Relaxed point defects in NaSn2TlK2O6 (Cm)

Each is one defect in a periodic cell, named by the atoms that it adds and removes. Nearby atoms may have rearranged, and its site needn't be the most stable one. Unless it was free, the lattice is the bulk crystal's, which may come from another functional.

Sn in place of one O atom (K10Na5O29Sn11Tl5, charge +3, atomic moments summing to 0.7 μB), loosely relaxed in r2SCAN:
60
Lattice="0 -9.8428 0 -7.6374 0 6.4875 -6.5226 -4.9214 -6.3293" pbc="T T T"
O -5.843 -9.821 -5.387
Tl -4.895 -4.883 -3.876
K -4.586 -11.371 -3.371
K -4.61 -8.149 -3.222
K -7.482 -13.149 -3.034
K -10.357 -11.435 -3.028
K -10.367 -8.205 -3.021
K -7.474 -6.475 -2.986
Tl -10.239 -4.894 -2.778
Tl -7.275 -9.816 -2.525
Sn -3.342 -4.629 -1.325
O -1.218 -1.851 -1.168
O -9.546 -12.949 -1.09
O -12.496 -11.634 -1.115
O -9.206 -9.816 -1.107
O -12.507 -8.001 -1.12
O -9.551 -6.711 -1.065
O -12.082 -4.9 -1.12
O -6.706 -11.667 -0.999
O -3.565 -9.815 -1.027
O -6.723 -8.015 -0.98
O -3.87 -6.603 -0.981
O -6.347 -4.925 -0.978
O -1.166 -4.894 -1.037
Sn -11.349 -13.061 -0.024
Sn -11.348 -6.582 -0.007
Sn -0.076 -6.561 -0.035
Sn -0.07 -3.246 -0.029
Sn -8.539 -11.444 0.107
Na -11.37 -9.809 0.095
Sn -8.542 -8.188 0.146
Sn -2.83 -8.156 0.135
Na -8.534 -4.914 0.124
Na -5.625 -9.841 0.173
Sn -5.726 -6.552 0.182
Sn -5.789 -3.331 0.194
Sn -2.743 -1.484 0.216
O -13.082 -12.922 1.147
O -10.347 -11.637 1.106
O -10.356 -7.995 1.147
O -13.099 -6.711 1.138
O -10.687 -4.893 1.144
O -4.552 -1.93 1.054
O -7.79 -9.833 1.19
O -1.991 -9.745 1.201
O -4.605 -7.968 1.193
O -1.703 -6.845 1.225
O -7.504 -6.731 1.239
O -7.506 -3.061 1.228
O -1.706 -2.915 1.241
Na -2.533 -4.894 1.33
O -4.955 -4.925 1.351
K -9.318 -3.22 2.971
K -9.422 -6.527 3.075
K -6.623 -8.289 3.156
K -6.606 -1.502 3.15
Tl -6.667 -4.926 3.51
Tl -9.438 -9.795 3.717
O -8.8 -7.97 5.318
Na -7.647 -9.799 6.364

Sn in place of one O atom (K10Na5O29Sn11Tl5, charge +1, atomic moments summing to 0.8 μB), loosely relaxed in r2SCAN:
60
Lattice="0 -9.8428 0 -7.6374 0 6.4875 -6.5226 -4.9214 -6.3293" pbc="T T T"
O -5.793 -9.827 -5.356
Tl -5.008 -4.878 -3.916
K -4.609 -11.397 -3.334
K -4.64 -8.099 -3.201
K -10.325 -11.452 -2.985
K -10.338 -8.24 -2.997
K -7.566 -13.193 -2.921
K -7.572 -6.494 -2.947
Tl -7.3 -9.808 -2.531
Sn -3.455 -4.484 -1.442
O -12.454 -11.619 -1.12
O -9.198 -9.819 -1.068
O -3.635 -9.623 -1.146
O -12.413 -8.054 -1.11
O -12.068 -4.902 -1.11
O -9.499 -12.915 -1.049
O -6.702 -11.613 -1.018
O -9.51 -6.754 -1.04
O -1.164 -4.88 -0.959
O -6.72 -8.027 -0.947
O -3.88 -6.523 -0.883
O -6.434 -4.981 -0.912
Sn -11.309 -13.084 -0.045
Sn -11.309 -6.568 -0.034
Sn -0.055 -6.538 -0.031
Sn -2.81 -1.617 0.025
Sn -8.508 -11.457 0.127
Na -11.339 -9.816 0.13
Na -5.634 -9.84 0.141
Sn -2.83 -8.14 0.077
Na -8.532 -4.914 0.092
Sn -8.539 -8.192 0.183
Sn -5.734 -6.545 0.23
Sn -5.684 -3.312 0.209
O -13.059 -12.902 1.118
O -10.332 -11.645 1.137
O -2.087 -9.825 1.092
O -13.044 -6.735 1.126
O -7.776 -9.838 1.222
O -10.343 -7.984 1.191
O -4.595 -8.002 1.235
O -10.687 -4.893 1.172
Na -2.547 -4.931 1.188
O -7.446 -3.06 1.215
O -1.667 -2.923 1.219
O -1.68 -6.904 1.251
O -7.507 -6.762 1.306
O -4.603 -1.79 1.287
O -5 -4.992 1.5
Tl -3.841 -9.846 2.952
K -9.264 -3.228 2.958
K -9.472 -6.471 3.127
K -6.681 -8.301 3.245
K -6.653 -1.538 3.235
Tl -6.657 -4.941 3.465
Tl -9.469 -9.806 3.692
O -8.765 -7.943 5.301
O -8.612 -1.802 5.267
Na -7.664 -9.815 6.369
Sn -7.665 -3.251 6.452

Sn in place of one O atom (K10Na5O29Sn11Tl5, charge +5, atomic moments summing to 0.7 μB), loosely relaxed in r2SCAN:
60
Lattice="0 -9.8428 0 -7.6374 0 6.4875 -6.5226 -4.9214 -6.3293" pbc="T T T"
O -5.872 -9.81 -5.51
O -5.566 -12.889 -5.355
O -5.562 -6.707 -5.349
Na -7.747 -9.764 -4.467
Tl -4.891 -4.864 -3.718
K -4.613 -11.361 -3.416
K -4.637 -8.192 -3.329
K -7.554 -13.047 -3.192
K -10.285 -11.389 -3.084
K -10.299 -8.225 -3.096
K -7.514 -6.548 -3.076
Tl -10.208 -4.895 -2.65
Tl -7.046 -9.865 -2.091
O -12.427 -11.649 -1.159
O -12.43 -7.975 -1.154
O -3.926 -6.649 -1.175
O -3.683 -9.841 -1.124
O -12.069 -4.898 -1.092
O -9.594 -12.945 -1.018
O -9.161 -9.821 -1.035
O -9.583 -6.715 -1.01
O -6.831 -11.748 -0.897
O -6.799 -7.99 -0.915
O -6.489 -4.931 -0.948
Sn -2.977 -4.952 -0.359
Sn -2.908 -8.193 -0.057
Sn -11.396 -13.075 0.029
Na -11.364 -9.809 0.033
Sn -11.38 -6.565 0.043
Sn -2.761 -1.449 0.031
Sn -5.749 -6.568 0.11
Sn -8.627 -11.479 0.211
Sn -8.591 -8.156 0.217
Na -8.589 -4.93 0.19
Sn -5.915 -3.363 0.192
Na -5.582 -9.871 0.44
O -1.992 -6.456 0.802
O -1.955 -3.21 0.816
O -4.53 -2.037 0.849
O -4.652 -4.897 1.016
O -2.038 -9.729 1.083
O -4.585 -7.926 1.128
O -10.412 -11.646 1.199
O -10.394 -7.997 1.204
O -10.754 -4.895 1.22
O -7.819 -9.838 1.258
O -7.474 -6.699 1.294
O -7.549 -3.107 1.359
K -9.517 -6.464 3.131
K -9.5 -3.329 3.122
K -6.567 -8.29 3.165
K -6.61 -1.494 3.21
Tl -9.457 -9.774 3.384
Tl -6.615 -4.93 3.358
O -8.616 -4.891 5.177
O -8.805 -1.79 5.232
O -8.797 -7.981 5.261
Na -7.667 -9.783 6.306
Sn -7.648 -6.571 6.256
Sn -7.643 -3.206 6.262

Sn in place of one O atom (K10Na5O29Sn11Tl5, charge -1, atomic moments summing to 0.7 μB), loosely relaxed in r2SCAN:
60
Lattice="0 -9.8428 0 -7.6374 0 6.4875 -6.5226 -4.9214 -6.3293" pbc="T T T"
O -5.813 -9.843 -5.362
O -5.532 -12.888 -5.284
O -5.526 -6.802 -5.277
K -7.456 -12.815 -3.596
K -7.441 -6.865 -3.583
K -4.662 -11.375 -3.276
K -4.66 -8.321 -3.271
K -10.215 -11.431 -3.152
K -10.218 -8.26 -3.146
Tl -4.528 -4.923 -2.92
Tl -9.899 -4.939 -2.525
Tl -7.434 -9.843 -2.427
Sn -6.959 -4.905 -1.461
O -3.659 -9.846 -1.161
O -3.898 -6.843 -1.21
O -3.89 -2.999 -1.203
O -12.382 -11.665 -1.063
O -12.384 -8.019 -1.06
O -12.036 -4.924 -0.982
O -9.611 -12.905 -0.902
O -6.838 -11.471 -0.902
O -9.299 -9.844 -0.919
O -6.841 -8.205 -0.907
O -9.607 -6.781 -0.894
Sn -2.841 -8.228 -0.083
Na -2.88 -4.919 -0.072
Sn -2.831 -1.614 -0.076
Na -11.357 -9.844 0.139
Sn -5.637 -6.629 0.14
Sn -11.398 -13.104 0.169
Sn -11.392 -6.583 0.174
Sn -5.639 -3.203 0.153
Sn -8.562 -11.472 0.278
Na -5.631 -9.841 0.252
Sn -8.566 -8.215 0.279
Na -8.62 -4.923 0.733
O -1.844 -6.687 0.861
O -1.845 -3.156 0.877
O -2.054 -9.838 1.01
O -4.561 -8.008 1.168
O -4.826 -4.919 1.232
O -4.554 -1.828 1.182
O -10.371 -11.672 1.32
O -10.372 -8.017 1.321
O -10.723 -4.92 1.323
O -7.818 -9.841 1.376
O -7.482 -6.837 1.398
O -7.486 -3.006 1.401
K -6.421 -8.341 3.249
K -9.441 -6.537 3.302
K -9.447 -3.301 3.314
K -6.432 -1.504 3.252
Tl -9.386 -9.841 3.549
Tl -6.508 -4.92 3.451
O -8.646 -8.078 5.243
O -8.37 -4.92 5.167
O -8.642 -1.765 5.253
Sn -7.663 -6.537 6.352
Sn -7.669 -3.306 6.359
Na -7.614 -0.001 6.467

Sn in place of one K atom (K9Na5O30Sn11Tl5, charge +3), loosely relaxed in r2SCAN:
60
Lattice="0 -9.8428 0 -7.6374 0 6.4875 -6.5226 -4.9214 -6.3293" pbc="T T T"
Na -6.629 -4.894 -5.938
O -5.792 -9.841 -5.226
Tl -7.515 -9.956 -3.415
K -4.627 -11.473 -3.232
K -4.591 -8.265 -3.215
K -7.288 -6.59 -3.175
K -10.298 -8.446 -3.067
K -10.373 -11.434 -3.045
Tl -10.197 -5.133 -3.041
Tl -4.579 -4.872 -2.688
Sn -7.621 -13.245 -2.267
O -11.758 -4.821 -1.485
O -9.605 -6.588 -1.361
O -9.337 -12.922 -1.083
O -6.746 -11.788 -1.088
O -12.417 -11.662 -1.07
O -12.451 -7.999 -1.106
O -6.689 -7.976 -1.061
O -9.246 -9.844 -1.022
O -1.158 -8.096 -0.988
O -3.989 -6.762 -0.983
O -6.527 -4.761 -1.038
O -1.148 -1.768 -1.008
O -3.517 -9.853 -0.919
O -4.005 -3.073 -0.935
Sn -11.348 -13.086 0.046
Na -5.665 -9.842 0.016
Sn -8.449 -8.227 0.02
Sn -0.018 -6.593 0.011
Sn -11.337 -6.546 -0.039
Na -2.837 -4.94 0.06
Sn -8.533 -11.374 0.2
Na -11.313 -9.803 0.178
Sn -2.908 -8.156 0.196
Sn -5.72 -6.623 0.179
Sn -2.895 -1.709 0.169
Na -8.54 -4.944 0.285
Sn -5.689 -3.28 0.3
O -10.223 -7.895 1
O -10.691 -4.905 1.037
O -13.071 -12.935 1.171
O -10.313 -11.71 1.162
O -7.688 -9.803 1.174
O -7.508 -6.75 1.178
O -13.063 -6.745 1.165
O -1.775 -6.726 1.199
O -4.956 -4.976 1.186
O -1.761 -3.137 1.186
O -4.633 -8.072 1.328
O -7.485 -3.018 1.253
O -4.617 -1.807 1.398
O -2.368 -9.924 1.511
K -6.676 -8.259 3.15
K -9.461 -6.559 3.161
K -9.434 -3.313 3.203
K -6.694 -1.516 3.218
Tl -6.619 -4.922 3.652
Tl -9.409 -9.842 3.908
O -8.395 -4.934 5.357
Sn -7.642 -3.266 6.48

Sn in place of one K atom (K9Na5O30Sn11Tl5, charge +1), loosely relaxed in r2SCAN:
60
Lattice="0 -9.8428 0 -7.6374 0 6.4875 -6.5226 -4.9214 -6.3293" pbc="T T T"
O -5.685 -12.944 -5.312
O -5.809 -9.852 -5.343
O -5.531 -6.727 -5.281
Sn -7.364 -13.307 -4.047
K -4.673 -8.27 -3.313
K -4.655 -11.441 -3.228
K -7.391 -6.627 -3.152
K -10.215 -11.449 -3.09
K -10.169 -8.258 -3.14
Tl -4.712 -4.874 -2.667
Tl -7.354 -9.953 -2.509
Tl -10.004 -4.866 -2.539
O -3.636 -9.874 -1.085
O -12.417 -7.99 -1.061
O -3.975 -6.707 -1.128
O -12.013 -4.898 -1.061
O -3.972 -3.125 -1.094
O -12.379 -11.718 -1.001
O -9.217 -9.86 -0.977
O -6.777 -8.053 -0.965
O -9.582 -6.742 -0.966
O -9.587 -12.938 -0.92
O -6.771 -11.638 -0.897
O -6.427 -4.948 -0.938
Sn -2.914 -8.183 -0.124
Sn -2.864 -1.668 -0.002
Na -11.345 -9.839 0.096
Na -2.83 -4.906 0.135
Sn -11.357 -13.135 0.172
Sn -8.545 -11.513 0.226
Na -5.641 -9.85 0.238
Sn -8.54 -8.197 0.193
Sn -11.383 -6.572 0.152
Sn -5.711 -6.57 0.162
Na -8.479 -4.922 0.223
Sn -5.696 -3.272 0.155
O -1.923 -9.697 1.008
O -1.743 -6.878 1.138
O -1.784 -3.038 1.095
O -4.566 -7.984 1.155
O -10.661 -4.919 1.244
O -4.908 -4.922 1.25
O -4.563 -1.838 1.2
O -10.363 -11.672 1.312
O -7.812 -9.85 1.312
O -10.331 -8.024 1.26
O -7.468 -6.768 1.299
O -7.451 -3.101 1.333
K -6.501 -8.28 3.213
K -9.504 -6.425 3.195
K -6.453 -1.507 3.201
K -9.487 -3.374 3.265
Tl -9.426 -9.843 3.394
Tl -6.55 -4.862 3.384
O -8.769 -7.929 5.229
O -8.476 -4.879 5.283
O -8.771 -1.828 5.284
Na -7.621 -9.891 6.196
Sn -7.659 -6.478 6.308
Sn -7.668 -3.259 6.442

Sn in place of one K atom (K9Na5O30Sn11Tl5, charge +2, atomic moments summing to 0.9 μB), loosely relaxed in r2SCAN:
60
Lattice="0 -9.8428 0 -7.6374 0 6.4875 -6.5226 -4.9214 -6.3293" pbc="T T T"
Na -6.545 -4.923 -6.136
O -5.457 -6.768 -5.254
O -5.468 -12.933 -5.249
O -5.818 -9.858 -5.211
Tl -7.548 -9.938 -3.473
K -4.642 -11.435 -3.206
K -4.63 -8.278 -3.181
K -7.372 -6.547 -3.225
Tl -10.212 -4.993 -3.072
K -10.306 -8.331 -3.037
Tl -4.61 -4.881 -2.804
Sn -7.655 -13.218 -2.244
O -6.757 -11.773 -1.09
O -3.573 -9.853 -1.071
O -1.129 -8.064 -1.087
O -6.727 -7.95 -1.082
O -9.586 -6.682 -1.113
O -11.984 -4.878 -1.121
O -9.344 -12.912 -1.046
O -12.408 -11.681 -1.02
O -9.279 -9.84 -0.997
O -12.429 -8.03 -1.042
O -3.975 -6.762 -1.036
O -6.562 -4.742 -1.049
O -3.982 -3.091 -1.013
Na -5.685 -9.833 -0.013
Sn -8.494 -8.186 0.043
Sn -0.025 -6.612 0.012
Na -2.855 -4.946 0.011
Sn -0.003 -3.272 -0.004
Sn -11.369 -13.131 0.14
Sn -2.864 -8.207 0.118
Sn -11.339 -6.554 0.096
Sn -5.708 -6.628 0.139
Sn -2.868 -1.677 0.077
Sn -8.539 -11.363 0.22
Na -11.318 -9.823 0.229
Na -8.528 -4.943 0.319
Sn -5.656 -3.266 0.264
O -1.774 -3.148 1.142
O -10.313 -11.718 1.204
O -2.176 -9.903 1.21
O -7.689 -9.787 1.186
O -4.613 -8.071 1.248
O -10.253 -7.953 1.159
O -7.467 -6.751 1.211
O -1.791 -6.729 1.155
O -4.958 -4.973 1.154
O -10.637 -4.906 1.21
O -7.448 -2.994 1.26
O -4.593 -1.802 1.294
K -6.633 -8.273 3.187
K -9.437 -6.53 3.218
K -9.41 -3.347 3.221
K -3.862 -6.508 3.255
K -6.622 -1.533 3.264
Tl -6.579 -4.93 3.705
Tl -9.4 -9.847 3.792
O -8.372 -4.945 5.343
O -8.759 -1.829 5.39

Sn in place of one Na atom (K10Na4O30Sn11Tl5, charge +3), loosely relaxed in r2SCAN:
60
Lattice="0 -9.8428 0 -7.6374 0 6.4875 -6.5226 -4.9214 -6.3293" pbc="T T T"
O -5.618 -13.165 -5.327
O -5.621 -6.518 -5.314
O -5.781 -9.843 -5.239
K -4.688 -11.481 -3.22
K -4.686 -8.208 -3.214
K -7.448 -13.177 -3.143
K -7.449 -6.511 -3.145
Tl -10.24 -4.924 -2.687
Tl -4.528 -4.922 -2.654
Tl -7.366 -9.845 -2.611
O -9.629 -12.942 -1.061
O -3.914 -6.755 -1.108
O -6.389 -4.919 -1.078
O -3.912 -3.088 -1.117
O -6.762 -11.663 -1.04
O -9.233 -9.842 -1.026
O -3.613 -9.841 -1.03
O -6.759 -8.027 -1.049
O -9.632 -6.744 -1.05
O -12.344 -4.919 -0.958
O -12.44 -11.692 -0.931
O -12.44 -7.997 -0.939
Sn -2.897 -8.201 0.004
Sn -0.041 -6.529 0.012
Sn -0.035 -3.311 0.014
Sn -2.902 -1.642 0.004
Sn -11.329 -13.103 0.149
Sn -8.522 -11.509 0.108
Na -11.33 -9.843 0.113
Sn -8.515 -8.178 0.106
Sn -11.339 -6.584 0.149
Sn -5.695 -6.564 0.116
Na -2.829 -4.924 0.104
Sn -5.69 -3.277 0.118
Na -5.662 -9.844 0.183
Na -8.469 -4.92 0.161
O -1.834 -9.844 1.041
O -1.785 -3.041 1.048
O -1.784 -6.805 1.055
O -10.612 -4.924 1.133
O -7.828 -9.844 1.248
O -4.597 -8.006 1.185
O -7.475 -6.759 1.212
O -4.926 -4.923 1.166
O -7.473 -3.08 1.208
O -4.596 -1.836 1.192
O -10.312 -11.674 1.261
O -10.309 -8.01 1.253
Tl -9.54 -9.843 3.011
K -3.663 -6.471 3.106
K -3.666 -3.373 3.111
K -6.552 -8.252 3.166
K -9.373 -6.504 3.249
K -9.375 -3.341 3.248
K -6.551 -1.592 3.167
Tl -6.465 -4.923 3.637
O -8.389 -4.919 5.307
O -8.573 -8.229 5.384
O -8.58 -1.619 5.389
Sn -7.684 -9.846 6.43

Sn in place of one Na atom (K10Na4O30Sn11Tl5, charge +1), loosely relaxed in r2SCAN:
60
Lattice="0 -9.8428 0 -7.6374 0 6.4875 -6.5226 -4.9214 -6.3293" pbc="T T T"
O -5.552 -13.002 -5.297
O -5.79 -9.845 -5.25
O -5.557 -6.677 -5.296
K -4.62 -11.452 -3.252
K -4.617 -8.235 -3.268
K -7.379 -13.161 -3.201
K -10.204 -11.405 -3.198
K -10.21 -8.278 -3.195
K -7.382 -6.527 -3.201
Tl -10.075 -4.921 -2.668
Tl -4.55 -4.925 -2.657
Tl -7.349 -9.841 -2.606
O -3.626 -9.843 -1.087
O -3.997 -6.731 -1.098
O -11.871 -4.922 -1.149
O -6.442 -4.919 -1.071
O -3.994 -3.117 -1.106
O -9.568 -12.907 -1.039
O -12.444 -11.684 -0.977
O -6.773 -11.657 -1.03
O -9.235 -9.842 -1.027
O -12.44 -8.008 -0.988
O -6.771 -8.03 -1.036
O -9.57 -6.783 -1.029
Sn -2.921 -8.164 0.014
Sn -0.072 -6.529 0.016
Sn -0.065 -3.317 0.013
Sn -2.931 -1.681 0.014
Sn -11.318 -13.108 0.124
Sn -8.531 -11.487 0.143
Sn -8.525 -8.201 0.145
Sn -11.324 -6.579 0.121
Sn -5.734 -6.56 0.12
Na -2.849 -4.924 0.105
Sn -5.726 -3.282 0.12
Na -11.32 -9.844 0.177
Na -5.665 -9.841 0.159
Na -8.485 -4.926 0.157
O -1.932 -9.847 0.981
O -1.819 -6.779 1.134
O -1.818 -3.065 1.123
O -7.794 -9.845 1.244
O -4.634 -8.003 1.182
O -7.483 -6.764 1.238
O -10.616 -4.923 1.187
O -4.949 -4.923 1.168
O -7.481 -3.081 1.229
O -4.637 -1.835 1.19
O -10.313 -11.678 1.256
O -10.313 -8.007 1.252
K -6.51 -8.271 3.182
K -9.384 -6.443 3.172
K -9.388 -3.398 3.175
K -6.516 -1.573 3.181
Tl -9.422 -9.834 3.452
Tl -6.481 -4.924 3.713
O -8.825 -7.899 5.294
O -8.411 -4.921 5.323
O -8.826 -1.945 5.301
Sn -7.695 -9.841 6.273

Sn in place of one Na atom (K10Na4O30Sn11Tl5, charge +2, atomic moments summing to 0.8 μB), loosely relaxed in r2SCAN:
60
Lattice="0 -9.8428 0 -7.6374 0 6.4875 -6.5226 -4.9214 -6.3293" pbc="T T T"
O -5.582 -13.101 -5.303
O -5.587 -6.582 -5.303
O -5.774 -9.845 -5.231
K -7.442 -13.181 -3.158
K -4.678 -11.471 -3.203
K -4.677 -8.213 -3.207
K -7.447 -6.509 -3.16
Tl -10.227 -4.921 -2.709
Tl -4.535 -4.924 -2.662
Tl -7.372 -9.842 -2.64
O -9.606 -12.93 -1.058
O -6.755 -8.027 -1.057
O -9.603 -6.758 -1.052
O -3.931 -6.746 -1.102
O -6.404 -4.92 -1.08
O -3.931 -3.1 -1.111
O -6.759 -11.662 -1.049
O -9.233 -9.841 -1.035
O -3.627 -9.841 -1.042
O -12.428 -8.01 -0.958
O -12.245 -4.921 -0.994
O -12.428 -11.679 -0.945
Sn -2.899 -8.196 0.01
Sn -0.046 -6.535 0.028
Sn -0.039 -3.313 0.026
Sn -2.907 -1.648 0.006
Sn -11.32 -13.103 0.145
Sn -8.519 -11.504 0.099
Na -11.326 -9.843 0.13
Sn -8.51 -8.182 0.099
Sn -11.326 -6.583 0.14
Sn -5.703 -6.561 0.114
Na -2.832 -4.924 0.106
Sn -5.696 -3.283 0.115
Na -5.661 -9.843 0.169
Na -8.469 -4.922 0.156
O -1.881 -9.846 1.043
O -1.801 -6.794 1.092
O -10.589 -4.923 1.146
O -1.802 -3.051 1.08
O -7.81 -9.844 1.237
O -4.618 -8.002 1.183
O -7.477 -6.764 1.209
O -4.93 -4.924 1.165
O -7.475 -3.076 1.203
O -4.617 -1.839 1.188
O -10.293 -11.666 1.262
O -10.293 -8.018 1.252
Tl -9.523 -9.84 3.016
K -3.681 -6.476 3.112
K -3.689 -3.367 3.116
K -6.557 -8.248 3.182
K -9.379 -6.491 3.242
K -9.377 -3.356 3.24
K -6.558 -1.593 3.179
Tl -6.478 -4.925 3.69
O -8.399 -4.923 5.324
O -8.624 -8.146 5.374
O -8.626 -1.696 5.379
Sn -7.684 -9.84 6.408

Sn in place of one Tl atom (K10Na5O30Sn11Tl4, charge +3), loosely relaxed in r2SCAN:
60
Lattice="0 -9.8428 0 -7.6374 0 6.4875 -6.5226 -4.9214 -6.3293" pbc="T T T"
O -5.881 -9.843 -5.462
K -4.599 -11.454 -3.385
K -4.602 -8.237 -3.376
K -7.299 -13.161 -3.33
K -7.29 -6.524 -3.339
K -10.11 -11.47 -3.127
K -10.107 -8.224 -3.123
Tl -10.095 -4.928 -2.697
Tl -7.268 -9.845 -2.529
Sn -4.582 -4.923 -2.165
O -9.207 -9.845 -1.086
O -3.638 -9.844 -1.094
O -12.023 -4.924 -1.123
O -9.563 -12.951 -1.021
O -6.795 -11.72 -0.957
O -6.796 -7.97 -0.962
O -9.565 -6.74 -1.02
O -4.027 -6.523 -0.957
O -4.028 -3.317 -0.963
O -6.288 -4.923 -0.913
Sn -11.321 -13.163 0.092
Na -11.356 -9.842 0.095
Sn -2.833 -8.234 0.061
Sn -11.32 -6.53 0.093
Sn -2.83 -1.612 0.06
Sn -8.576 -11.47 0.156
Na -5.643 -9.85 0.187
Sn -8.581 -8.22 0.156
Na -8.514 -4.927 0.167
Sn -5.786 -6.636 0.282
Sn -5.789 -3.212 0.284
Na -2.835 -4.916 0.403
O -13.117 -12.868 1.01
O -13.115 -6.819 1.018
O -1.766 -6.764 1.043
O -1.765 -3.078 1.046
O -2.024 -9.843 1.088
O -10.375 -11.657 1.161
O -7.799 -9.844 1.211
O -10.377 -8.034 1.165
O -4.582 -8.002 1.194
O -10.632 -4.924 1.199
O -4.577 -1.85 1.198
O -7.53 -6.749 1.338
O -7.533 -3.103 1.34
O -5.275 -4.923 1.671
K -9.5 -6.49 3.118
K -9.503 -3.353 3.124
K -6.573 -8.359 3.187
K -6.575 -1.487 3.183
Tl -9.435 -9.842 3.636
Tl -6.444 -4.921 3.622
O -8.285 -4.92 4.939
O -5.946 -6.602 5.02
O -5.948 -3.237 5.022
O -8.82 -7.994 5.237
O -8.818 -1.847 5.242
Sn -7.697 -6.554 6.313
Sn -7.698 -3.288 6.315
Na -7.61 -9.844 6.43

Sn in place of one Tl atom (K10Na5O30Sn11Tl4, charge +1), loosely relaxed in r2SCAN:
60
Lattice="0 -9.8428 0 -7.6374 0 6.4875 -6.5226 -4.9214 -6.3293" pbc="T T T"
Na -6.503 -4.927 -6.304
O -5.523 -12.92 -5.257
O -5.809 -9.846 -5.267
O -5.523 -6.768 -5.25
K -7.383 -13.195 -3.276
K -4.566 -11.431 -3.302
K -4.566 -8.259 -3.3
K -7.38 -6.492 -3.281
Tl -7.347 -9.845 -2.659
Tl -10.181 -4.924 -2.606
Sn -4.509 -4.924 -2.357
O -6.297 -4.921 -1.212
O -6.78 -11.695 -1.067
O -9.26 -9.841 -1.091
O -3.596 -9.842 -1.138
O -6.776 -7.994 -1.076
O -4 -6.59 -1.139
O -12.091 -4.921 -1.059
O -3.997 -3.255 -1.148
O -9.609 -12.947 -1.049
O -12.449 -11.677 -1.026
O -12.446 -8.013 -1.037
O -9.612 -6.745 -1.042
Sn -2.839 -8.215 0.048
Sn -0.051 -6.561 0.002
Sn -0.043 -3.285 0.001
Sn -11.386 -13.126 0.147
Sn -8.572 -11.482 0.101
Na -5.659 -9.845 0.102
Sn -8.564 -8.205 0.103
Sn -11.392 -6.564 0.146
Sn -5.752 -6.596 0.131
Sn -5.745 -3.25 0.13
Sn -2.845 -1.628 0.05
Na -11.331 -9.844 0.175
Na -8.527 -4.929 0.155
Na -2.789 -4.922 0.238
O -7.772 -9.846 1.147
O -2.079 -9.844 1.087
O -4.611 -7.997 1.102
O -1.822 -6.772 1.123
O -4.994 -4.924 1.123
O -1.819 -3.071 1.116
O -4.613 -1.848 1.11
O -10.32 -11.68 1.22
O -10.318 -8.008 1.213
O -7.5 -6.755 1.196
O -10.616 -4.925 1.183
O -7.5 -3.09 1.184
K -9.382 -6.472 3.148
K -3.718 -6.51 3.148
K -9.382 -3.375 3.148
K -3.717 -3.336 3.148
K -6.545 -8.279 3.166
K -6.545 -1.568 3.161
Tl -9.338 -9.844 3.706
Tl -6.509 -4.923 3.743
O -8.786 -7.995 5.309
O -8.425 -4.921 5.32
O -8.79 -1.853 5.317
